Relaxed surfaces of BiS2 (C2/m)

Miller indices refer to the conventional cell with roughly a = 15.9 Å, b = 4.0 Å, c = 11.7 Å, beta = 127.1°. A slab's termination, or an adsorbate's site, needn't be the most stable one. Unless it was free, the lattice is the bulk crystal's, which may come from another functional.

A (001) slab (8 Bi and 16 S atoms), relaxed in r2SCAN+rVV10 with the first 12 atoms held:
24
Lattice="3.9583 0 0 -1.9791 7.8295 0 0 0 30.2407" pbc="T T F"
S 1.979 4.307 11.476
Bi 0 2.477 11.9
S 0 6.903 12.437
S 1.979 0.926 13.35
Bi 1.979 5.353 13.887
S 0 3.522 14.311
S 0 6.832 15.93
Bi 0 0.963 16.13
S 1.979 4.392 16.984
S 1.979 2.42 17.503
Bi 0 5.849 18.357
S 1.979 7.81 18.557
S 1.973 7.797 6.741
Bi 1.974 1.803 7.359
S -0.014 5.106 7.696
S -0.001 3.305 8.729
Bi 1.968 6.606 9.058
S 1.968 0.711 9.661
S 0.004 3.13 20.319
Bi 1.981 1.242 20.961
S 1.986 5.825 21.198
S 1.979 7.558 22.353
Bi 0.005 4.26 22.591
S 1.983 2.484 23.283

A (001) slab (12 Bi and 24 S atoms), relaxed in r2SCAN+rVV10 with the first 14 atoms held:
36
Lattice="3.9583 0 0 -1.9791 7.8295 0 0 0 38.9405" pbc="T T F"
S 0 3.522 14.311
S 0 6.832 15.93
Bi 0 0.963 16.13
S 1.979 4.392 16.984
S 1.979 2.42 17.503
Bi 0 5.849 18.357
S 1.979 7.81 18.557
S 0 3.29 20.176
Bi 1.979 1.46 20.6
S 1.979 5.886 21.137
S 1.979 7.738 22.05
Bi 0 4.335 22.587
S 1.979 2.505 23.011
S 1.979 5.814 24.63
S 3.942 0.011 6.648
Bi 1.964 1.851 7.282
S -0.026 5.134 7.594
S -0.011 3.345 8.65
Bi 1.957 6.641 8.949
S 1.957 0.743 9.575
S 1.976 4.304 11.381
Bi -0.005 2.467 11.9
S 0.005 6.907 12.316
S 1.972 0.908 13.299
Bi 1.981 5.405 13.78
Bi 0.003 7.81 24.962
S -0.012 3.352 25.71
S 0.006 1.409 26.373
Bi 1.969 4.835 27.071
S -0.008 6.778 27.404
S 1.982 2.126 29.157
Bi 0 0.241 29.826
S 0.007 4.825 30.028
S -0.002 6.548 31.202
Bi 1.984 3.274 31.418
S 0.003 1.494 32.129
